Relaxed structures from a DFT study of an ordered monolayer of the phosphonic acid C18H39O3P (R-PO(OH)2 → RPO3H* + H*, R = octadecyl, H* on a surface anion) on bare wurtzite ZnO(10-10)

They can include metastable forms, forms that only their symmetry keeps from distorting, and reference structures, such as a clean host or a free molecule. Many lattices were held, and may come from another functional. Learned potentials proposed many of the starting structures, and made any amorphous part.

A slab (36 C, 78 H, 46 O, 2 P and 40 Zn atoms), relaxed in rev-vdW-DF2 with the first 40 atoms held:
202
Lattice="3.2257 10.3924 0 -6.4513 5.1962 0 0 0 54" pbc="T T F"
O -1.615 1.972 1
O -4.84 7.168 1
O -1.615 7.168 1
O 1.611 7.168 1
O -1.615 12.364 1
Zn -4.844 5.359 1.344
Zn -1.618 5.359 1.344
Zn 1.607 5.359 1.344
Zn -1.618 10.555 1.344
Zn 1.607 10.555 1.344
Zn -0.001 2.578 1.815
Zn -3.227 7.774 1.815
Zn -0.001 7.774 1.815
Zn -3.227 12.97 1.815
Zn -0.001 12.97 1.815
O -3.231 4.541 1.964
O -0.005 4.541 1.964
O -3.231 9.737 1.964
O -0.005 9.737 1.964
O -3.231 14.933 1.964
O 0.003 1.941 3.765
O -3.223 7.137 3.765
O 0.003 7.137 3.765
O -3.223 12.333 3.765
O 0.003 12.333 3.765
Zn -3.227 5.179 3.878
Zn -0.001 5.179 3.878
Zn -3.227 10.376 3.878
Zn -0.001 10.376 3.878
Zn -3.227 15.572 3.878
Zn -1.61 2.556 4.675
Zn -4.836 7.752 4.675
Zn -1.61 7.752 4.675
Zn 1.616 7.752 4.675
Zn -1.61 12.948 4.675
O -4.839 4.53 4.758
O -1.613 4.53 4.758
O -4.839 9.726 4.758
O -1.613 9.726 4.758
O 1.612 9.726 4.758
O -1.619 1.949 6.62
Zn 1.591 5.181 6.642
O -4.838 7.134 6.577
O -1.582 7.132 6.592
O 1.599 7.158 6.594
Zn -1.604 10.356 6.65
O -1.629 12.336 6.585
Zn -1.603 5.146 6.659
Zn -4.837 5.153 6.651
Zn 1.589 10.348 6.664
Zn -3.213 7.743 7.524
Zn 0.025 2.541 7.567
O -3.228 4.513 7.596
O 0.012 4.529 7.632
Zn 0.009 7.755 7.621
O -3.239 9.729 7.569
Zn -0.037 12.917 7.579
Zn -3.238 12.958 7.572
O -3.226 14.947 7.602
O -0.022 9.748 7.655
O -3.235 7.153 9.396
Zn -3.233 10.379 9.408
O -3.222 12.332 9.437
O 0.039 1.912 9.497
Zn -3.152 5.184 9.47
Zn -0.067 5.172 9.534
O 0.034 7.139 9.517
Zn 3.125 10.307 9.509
O -0.072 12.298 9.517
Zn 0.048 10.299 9.6
Zn -1.627 2.655 10.129
O -4.823 4.532 10.402
O -1.629 4.499 10.438
Zn -1.614 7.646 10.442
O -4.836 9.675 10.441
O -1.67 9.674 10.437
Zn -4.802 7.676 10.504
O 1.615 9.692 10.491
Zn -1.662 12.901 10.532
Zn 1.644 7.784 10.577
H -4.791 5.003 11.278
H -4.771 10.214 11.287
H -1.904 9.9 11.412
O -4.459 6.646 12.131
O 1.927 6.586 12.104
O -1.908 7.081 12.248
O -2.093 12.621 12.386
O -2.701 10.171 12.773
P -3.176 11.635 12.895
P -3.197 6.832 13.031
H -3.208 4.502 13.27
H -3.15 8.923 13.617
H -0.864 5.349 13.924
C -3.029 5.32 13.992
O -3.435 8.025 14.037
H -1.614 2.994 14.325
C -3.527 12.061 14.619
H -3.9 13.101 14.6
C -1.659 5.126 14.658
H -3.853 5.281 14.726
H -1.556 10.049 14.839
H -4.375 11.424 14.93
C -1.492 3.694 15.177
H 0.678 3.707 15.171
H -1.491 12.51 15.242
H -0.017 1.326 15.38
H -1.538 5.85 15.485
C -2.349 11.908 15.598
C -1.926 10.452 15.795
C -0.147 3.431 15.856
H -2.312 3.456 15.882
H -0.168 8.379 15.95
H -2.82 9.85 16.051
C 0.026 1.97 16.281
H -4.264 7.178 16.41
H -5.068 4.766 16.58
H 0.053 10.806 16.606
H -2.653 12.342 16.569
H -0.049 4.087 16.743
H -0.835 1.668 16.911
C -0.493 8.734 16.948
C -0.854 10.219 16.855
C -5.126 6.886 17.041
H 1.198 6.534 17.093
H -1.409 8.157 17.187
C -4.984 5.423 17.47
H -2.818 5.396 17.554
H -3.623 3.004 17.727
H 1.518 8.96 17.714
H -1.199 10.584 17.842
H -5.08 7.534 17.938
C 0.588 8.415 17.977
H -5.837 5.149 18.122
C 0.893 6.921 18.085
C -3.674 5.118 18.201
H -3.797 9.945 18.212
H -0.036 6.376 18.349
C -3.537 3.652 18.621
H -1.371 3.623 18.703
H 1.074 11.627 18.845
H -3.554 12.366 18.859
H 0.281 8.799 18.969
H -3.596 5.765 19.096
C 1.979 6.6 19.111
C -4.13 10.31 19.203
C -2.227 3.339 19.349
H -1.164 13.771 19.274
H 1.406 4.539 19.447
H -2.334 8.173 19.356
C -2.093 1.869 19.75
H 0.069 1.835 19.884
H 2.496 9.841 19.993
H -2.143 10.602 20.007
H 1.661 6.966 20.107
C -3.052 10.012 20.245
H -2.148 3.976 20.251
C -2.682 8.533 20.344
H 0.264 11.974 20.375
C -0.802 1.55 20.507
H -0.979 6.358 20.545
H -3.593 7.945 20.576
C 2.546 10.47 20.903
H -4.972 5.247 21.061
H -0.685 8.795 21.142
H -2.552 13.248 21.122
H -3.393 10.371 21.235
H -0.743 2.182 21.414
C -1.611 8.242 21.396
C -1.293 6.754 21.531
H 1.67 10.182 21.518
H 0.438 4.599 21.639
C -5.848 4.948 21.67
H -2.22 6.207 21.796
C -2.497 13.862 22.041
H -3.562 3.446 22.183
H -1.121 11.45 22.198
H 0.707 7.008 22.323
H -1.942 8.639 22.375
C 0.12 4.948 22.641
H -5.803 5.562 22.59
C -0.212 6.439 22.566
H -4.585 7.995 22.668
H -3.369 13.564 22.657
C -1.207 13.525 22.792
H -0.803 4.383 22.879
C -1.074 12.039 23.132
H 1.101 12.01 23.3
H -4.332 10.374 23.44
H -0.54 6.798 23.561
H -4.382 3.73 23.724
C 1.202 4.597 23.662
C -4.909 8.302 23.68
H -1.948 11.723 23.733
H 0.622 2.529 23.89
C 0.215 11.706 23.883
H 0.301 10.626 24.083
H -2.905 8.502 24.52
H 0.877 4.916 24.671
H -3.581 6.861 24.653
C -3.832 7.933 24.699
H 0.258 12.231 24.851
H -4.164 8.157 25.726

A slab (36 C, 78 H, 46 O, 2 P and 40 Zn atoms), relaxed in rev-vdW-DF2 with the first 40 atoms held:
202
Lattice="-12.9026 5.1962 0 -3.2257 -5.1962 0 0 0 54" pbc="T T F"
O -8.066 -3.225 1
O -4.84 -3.225 1
O -14.517 1.971 1
O -11.291 1.972 1
O -8.066 1.972 1
Zn -14.521 0.163 1.344
Zn -11.295 0.163 1.344
Zn -8.07 0.163 1.344
Zn -4.844 0.163 1.344
Zn -1.618 0.163 1.344
Zn -6.453 -2.618 1.815
Zn -3.227 -2.618 1.815
Zn -12.904 2.578 1.815
Zn -9.678 2.578 1.815
Zn -6.453 2.578 1.815
O -12.908 -0.656 1.964
O -9.682 -0.656 1.964
O -6.457 -0.656 1.964
O -3.231 -0.656 1.964
O -12.908 4.541 1.964
O -6.449 -3.256 3.765
O -3.223 -3.256 3.765
O -12.9 1.941 3.765
O -9.674 1.941 3.765
O -6.449 1.941 3.765
Zn -12.903 -0.017 3.878
Zn -9.678 -0.017 3.878
Zn -6.452 -0.017 3.878
Zn -3.227 -0.017 3.878
Zn -12.903 5.179 3.878
Zn -8.061 -2.64 4.675
Zn -4.836 -2.64 4.675
Zn -14.513 2.556 4.675
Zn -11.287 2.556 4.675
Zn -8.061 2.556 4.675
O -11.29 -0.666 4.758
O -8.065 -0.666 4.758
O -4.839 -0.666 4.758
O -1.613 -0.666 4.758
O -11.29 4.53 4.758
O -4.823 -3.224 6.624
Zn -14.524 -0.01 6.633
Zn -11.281 -0.027 6.63
Zn -8.044 -0.026 6.644
O -11.283 1.947 6.588
O -4.832 1.926 6.584
O -14.5 1.966 6.594
O -8.067 1.954 6.602
Zn -4.823 -0.07 6.673
Zn -1.628 -0.021 6.664
O -12.899 -0.682 7.542
Zn -6.435 2.564 7.539
Zn -6.469 -2.676 7.59
Zn -3.184 -2.623 7.604
O -6.464 -0.677 7.618
O -9.667 -0.638 7.607
Zn -9.689 2.536 7.587
Zn -12.889 2.596 7.565
O -12.892 4.574 7.592
O -3.219 -0.634 7.658
Zn -12.903 0.029 9.351
O -12.842 1.967 9.428
O -6.411 1.985 9.425
O -6.474 -3.256 9.532
O -3.167 -3.284 9.515
Zn -0.105 -0.065 9.509
Zn -9.689 -0.014 9.464
Zn -6.336 0.007 9.481
O -9.712 1.953 9.52
Zn -3.182 -0.079 9.662
Zn -4.799 -2.494 10.154
O -14.48 -0.655 10.344
O -11.311 -0.716 10.339
O -8.046 -0.622 10.439
Zn -8.05 2.488 10.408
Zn -8.059 -2.703 10.538
O -4.85 -0.65 10.484
O -1.587 -0.731 10.488
Zn -14.442 2.564 10.565
Zn -11.303 2.558 10.551
H -14.427 -0.134 11.205
H -11.56 -0.432 11.324
H -8.011 -0.203 11.334
O -14.113 1.293 12.058
O -7.74 1.728 12.183
O -8.437 -2.948 12.41
O -11.791 2.331 12.408
O -12.122 -0.193 12.636
P -12.758 1.204 12.842
P -6.588 2.225 13.091
H -10.955 -1.021 13.329
H -6.836 -0.728 13.468
O -10.127 -1.525 13.655
H -5.121 -0.343 13.706
C -6.112 -0.31 14.192
H -6.406 -3.067 14.449
H -10.105 3.613 14.365
C -6.484 1.143 14.52
C -13.141 1.418 14.587
H -14.939 0.187 14.676
H -13.643 2.398 14.674
H -4.718 -2.707 14.854
H -7.467 1.188 15.021
H -12.175 1.498 15.108
C -5.756 -2.636 15.235
C -13.986 0.303 15.225
H -5.745 1.592 15.21
C -13.271 -1.052 15.331
H -10.042 1.413 15.436
C -6.127 -1.169 15.457
H -12.194 -0.885 15.525
H -2.916 -0.197 15.6
H -7.139 -1.119 15.905
H -1.251 0.165 16.08
H -5.44 -0.729 16.208
H -14.253 0.647 16.239
H -11.703 3.16 16.324
C -2.307 0.268 16.401
C -9.963 1.865 16.447
C -10.606 3.253 16.438
C -5.891 -3.448 16.525
H -9.995 -0.919 16.456
H -8.877 1.978 16.636
H -2.775 -2.454 16.841
H -6.934 -3.362 16.893
H -5.26 -2.988 17.312
H -11.641 0.796 17.312
H -14.021 3.096 17.361
H -10.45 3.736 17.42
C -9.895 -0.476 17.466
C -10.55 0.907 17.482
H -6.687 1.924 17.516
C -2.183 -1.977 17.648
H -8.806 -0.363 17.641
C -2.523 -0.489 17.714
H -3.58 -0.373 18.026
H -15.596 0.524 18.103
H -11.562 -1.545 18.339
C -10.474 -1.43 18.511
H -1.919 -0.012 18.512
H -10.45 1.351 18.491
C -6.59 2.386 18.519
H -6.614 -0.408 18.595
H -13.947 0.871 18.641
H -8.728 -2.698 18.696
C -15.013 0.998 18.917
C -2.441 -2.707 18.968
H -3.504 -2.577 19.253
H -12.279 3.505 19.284
H -8.267 1.331 19.39
H -10.375 -0.974 19.515
C -6.525 0.062 19.594
C -7.179 1.443 19.569
H -6.547 -2.728 19.688
H -1.849 -2.226 19.772
H -5.438 0.174 19.779
H -10.643 3.85 19.858
C -11.713 3.956 20.125
C -15.285 0.246 20.221
H -12.207 1.242 20.421
H -3.45 -4.837 20.494
H -8.207 -0.989 20.459
C -7.122 -0.873 20.648
H -7.086 1.911 20.569
C -6.463 -2.253 20.686
H -3.26 0.154 20.792
H -5.378 -2.134 20.873
H -14.708 0.709 21.046
H -10.568 1.585 20.986
C -11.637 1.678 21.265
C -11.992 3.16 21.399
H -12.087 -1.052 21.522
H -7.038 -0.4 21.646
H -4.918 1.89 21.554
C -7.059 -3.184 21.742
H -13.062 3.258 21.666
C -3.168 0.636 21.785
H -3.187 -2.141 21.881
H -2.082 0.762 21.962
H -10.453 -0.696 22.1
H -11.425 3.601 22.242
C -11.524 -0.619 22.373
C -11.898 0.857 22.528
H -8.74 1.811 22.621
H -6.978 -2.705 22.738
H -4.835 -0.413 22.687
H -12.967 0.938 22.805
C -3.084 -1.673 22.878
C -3.746 -0.294 22.853
H -1.998 -1.548 23.044
H -7.104 2.164 23.221
H -11.33 1.292 23.373
C -8.178 2.27 23.451
C -11.783 -1.455 23.626
H -4.743 -2.75 23.798
H -3.641 0.181 23.848
H -3.181 -3.596 23.918
C -3.66 -2.604 23.944
H -9.626 3.819 23.9
H -8.384 1.684 24.36
H -11.219 -1.024 24.473
H -3.516 -2.187 24.954

A slab (36 C, 78 H, 46 O, 2 P and 40 Zn atoms), relaxed in rev-vdW-DF2 with the first 40 atoms held:
202
Lattice="3.2257 10.3924 0 -6.4513 5.1962 0 0 0 54" pbc="T T F"
O -1.615 1.972 1
O -4.84 7.168 1
O -1.615 7.168 1
O 1.611 7.168 1
O -1.615 12.364 1
Zn -4.844 5.359 1.344
Zn -1.618 5.359 1.344
Zn 1.607 5.359 1.344
Zn -1.618 10.555 1.344
Zn 1.607 10.555 1.344
Zn -0.001 2.578 1.815
Zn -3.227 7.774 1.815
Zn -0.001 7.774 1.815
Zn -3.227 12.97 1.815
Zn -0.001 12.97 1.815
O -3.231 4.541 1.964
O -0.005 4.541 1.964
O -3.231 9.737 1.964
O -0.005 9.737 1.964
O -3.231 14.933 1.964
O 0.003 1.941 3.765
O -3.223 7.137 3.765
O 0.003 7.137 3.765
O -3.223 12.333 3.765
O 0.003 12.333 3.765
Zn -3.227 5.179 3.878
Zn -0.001 5.179 3.878
Zn -3.227 10.376 3.878
Zn -0.001 10.376 3.878
Zn -3.227 15.572 3.878
Zn -1.61 2.556 4.675
Zn -4.836 7.752 4.675
Zn -1.61 7.752 4.675
Zn 1.616 7.752 4.675
Zn -1.61 12.948 4.675
O -4.839 4.53 4.758
O -1.613 4.53 4.758
O -4.839 9.726 4.758
O -1.613 9.726 4.758
O 1.612 9.726 4.758
O -1.601 1.951 6.586
Zn -1.645 5.181 6.644
O -4.804 7.138 6.597
O 1.581 7.131 6.582
O -1.648 7.158 6.602
Zn -4.836 10.346 6.646
Zn 1.615 10.364 6.638
O -1.606 12.342 6.619
Zn -4.798 5.157 6.659
Zn -1.643 10.344 6.664
Zn -3.267 12.916 7.544
Zn 0.025 2.541 7.555
Zn -3.191 2.572 7.562
O -0.021 4.526 7.559
Zn -0.027 7.752 7.577
O -3.256 9.743 7.646
O 0.006 9.739 7.565
O -3.215 14.902 7.553
O -3.208 4.559 7.694
Zn -3.229 7.746 7.662
O 0.046 1.923 9.423
Zn -6.378 5.155 9.404
Zn -0.044 5.185 9.389
O -0.059 7.14 9.449
Zn -0.089 10.32 9.457
O -3.322 12.335 9.482
O 0.066 12.318 9.477
Zn -3.208 5.191 9.633
O -3.223 7.157 9.579
Zn -3.229 10.335 9.578
Zn -1.622 12.972 10.099
O 1.626 9.711 10.33
O -4.841 4.46 10.417
O -4.919 9.696 10.434
O -1.626 9.802 10.426
Zn -1.545 2.43 10.514
O -1.57 4.418 10.492
Zn 1.535 7.699 10.522
Zn -4.847 7.683 10.559
Zn -1.613 7.886 10.588
H 1.646 10.168 11.217
H -1.169 4.742 11.397
H 1.181 4.781 11.359
H -5.359 4.695 11.769
O -1.281 1.335 12.119
O -0.02 5.105 12.403
O -1.402 7.23 12.379
O -5.299 7.316 12.41
O 1.193 7.346 12.359
O -5.897 4.843 12.659
P 0.072 1.133 12.876
P -0.076 6.587 12.852
H -5.064 9.489 14.442
C -0.044 6.741 14.65
C -0.267 1.243 14.651
H -1.235 1.765 14.741
H 2.476 9.502 14.684
H -4.333 11.889 14.737
H -0.225 7.813 14.843
H -4.625 4.76 14.989
H -0.912 6.189 15.05
H 0.497 1.895 15.103
C 1.265 6.284 15.306
C 2.93 10.257 15.35
H -2.233 12.882 15.332
C 1.407 4.767 15.44
H -3.599 7.527 15.499
H -2.887 9.911 15.604
C -5.357 4.597 15.802
H 0.528 4.373 15.99
C -3.767 9.573 16.184
H 2.275 10.327 16.232
C -2.09 13.519 16.226
H -3.15 3.023 16.312
H 1.326 6.736 16.314
H -0.681 11.052 16.336
C -3.649 8.076 16.46
H -5.031 5.235 16.645
H -2.365 5.647 16.67
H -1.514 8.048 16.804
C -0.793 13.128 16.938
H -2.945 13.3 16.894
H -4.568 7.727 16.973
H -3.727 10.123 17.146
C -2.436 7.712 17.314
C -0.705 11.639 17.277
H 0.619 9.226 17.431
C -2.335 6.218 17.619
H 1.43 11.64 17.642
H -1.015 3.785 17.707
H -0.185 6.17 17.841
H -1.628 11.325 17.801
H -3.926 3.33 17.869
C 0.508 11.271 18.133
H -3.231 5.898 18.185
H -2.474 8.28 18.265
C -1.079 5.833 18.398
C 0.633 9.769 18.398
H 1.954 7.325 18.484
H 2.788 9.715 18.612
H 0.394 1.886 18.734
C -0.97 4.333 18.669
H 1.188 4.27 18.835
H -0.262 9.418 18.947
H 0.455 11.813 19.098
H -1.853 3.997 19.247
C 1.893 9.378 19.172
C 0.304 3.94 19.415
H -1.057 6.385 19.359
C 2 7.876 19.444
H -3.077 10.61 19.535
H -2.294 12.99 19.612
C 0.408 2.441 19.694
H -4.711 5.187 19.831
H -3.892 7.572 19.928
H 1.114 7.545 20.02
H 1.92 9.927 20.134
H -0.492 2.108 20.245
C -3.181 12.672 20.195
H 0.35 4.494 20.374
C -4.793 7.25 20.484
C -3.086 11.173 20.49
H -1.752 8.732 20.663
C -4.696 5.754 20.783
H -0.944 11.136 20.785
H -3.37 3.319 20.91
H -2.548 5.711 21.027
H -3.999 10.846 21.021
H -3.129 13.236 21.147
H -5.598 5.43 21.338
C -1.855 10.796 21.315
H -4.774 7.816 21.436
C -3.447 5.376 21.578
C -1.733 9.3 21.614
H -0.366 6.876 21.742
H 0.421 9.284 21.812
C -3.336 3.879 21.866
H 1.256 11.845 21.932
H -1.181 3.837 22.061
H -2.62 8.964 22.184
H -1.873 11.358 22.269
H -4.224 3.547 22.438
C -0.461 8.942 22.387
H -3.44 5.934 22.535
C -2.068 3.496 22.629
C -0.316 7.45 22.689
H 1.077 5.013 22.791
H 1.841 7.443 22.803
C -1.95 1.995 22.896
H 0.218 1.94 23.138
H -1.179 7.109 23.293
H -0.439 9.51 23.338
C 0.985 7.103 23.416
H 0.381 12.045 23.449
H -2.039 4.043 23.592
C -0.69 1.616 23.673
C 1.128 5.611 23.717
H -0.619 0.527 23.826
H -4.363 10.581 24.207
H 0.319 5.258 24.378
H 1.039 7.678 24.359
H -0.677 2.097 24.665

A slab (40 O and 40 Zn atoms), relaxed in rev-vdW-DF2 with the first 40 atoms held:
80
Lattice="-12.9026 5.1962 0 -3.2257 -5.1962 0 0 0 54" pbc="T T F"
O -8.066 -3.225 1
O -4.84 -3.225 1
O -14.517 1.971 1
O -11.291 1.972 1
O -8.066 1.972 1
Zn -14.521 0.163 1.344
Zn -11.295 0.163 1.344
Zn -8.07 0.163 1.344
Zn -4.844 0.163 1.344
Zn -1.618 0.163 1.344
Zn -6.453 -2.618 1.815
Zn -3.227 -2.618 1.815
Zn -12.904 2.578 1.815
Zn -9.678 2.578 1.815
Zn -6.453 2.578 1.815
O -12.908 -0.656 1.964
O -9.682 -0.656 1.964
O -6.457 -0.656 1.964
O -3.231 -0.656 1.964
O -12.908 4.541 1.964
O -6.449 -3.256 3.765
O -3.223 -3.256 3.765
O -12.9 1.941 3.765
O -9.674 1.941 3.765
O -6.449 1.941 3.765
Zn -12.903 -0.017 3.878
Zn -9.678 -0.017 3.878
Zn -6.452 -0.017 3.878
Zn -3.227 -0.017 3.878
Zn -12.903 5.179 3.878
Zn -8.061 -2.64 4.675
Zn -4.836 -2.64 4.675
Zn -14.513 2.556 4.675
Zn -11.287 2.556 4.675
Zn -8.061 2.556 4.675
O -11.29 -0.666 4.758
O -8.065 -0.666 4.758
O -4.839 -0.666 4.758
O -1.613 -0.666 4.758
O -11.29 4.53 4.758
O -4.839 -3.262 6.586
O -14.515 1.935 6.588
O -11.287 1.933 6.585
O -8.061 1.935 6.587
O -4.838 1.934 6.587
Zn -14.514 -0.053 6.674
Zn -11.29 -0.054 6.673
Zn -8.06 -0.053 6.674
Zn -4.838 -0.054 6.675
Zn -1.613 -0.054 6.673
Zn -6.45 -2.634 7.52
Zn -3.227 -2.628 7.515
Zn -12.9 2.566 7.514
Zn -9.675 2.562 7.518
Zn -6.449 2.572 7.516
O -12.902 -0.658 7.634
O -9.676 -0.65 7.635
O -6.45 -0.658 7.636
O -3.225 -0.653 7.636
O -12.902 4.541 7.631
O -3.237 -3.266 9.447
O -12.893 1.937 9.447
O -6.446 1.942 9.448
O -6.451 -3.261 9.455
O -9.682 1.937 9.454
Zn -12.893 -0.039 9.605
Zn -9.682 -0.039 9.612
Zn -6.447 -0.033 9.604
Zn -3.22 -0.041 9.611
Zn -12.911 5.152 9.604
Zn -1.616 -2.467 10.123
Zn -8.061 -2.443 10.133
Zn -4.84 -2.442 10.135
Zn -8.064 2.739 10.134
Zn -11.29 2.764 10.132
O -14.514 -0.607 10.481
O -11.289 -0.632 10.489
O -8.061 -0.616 10.481
O -4.838 -0.619 10.486
O -1.613 -0.642 10.482
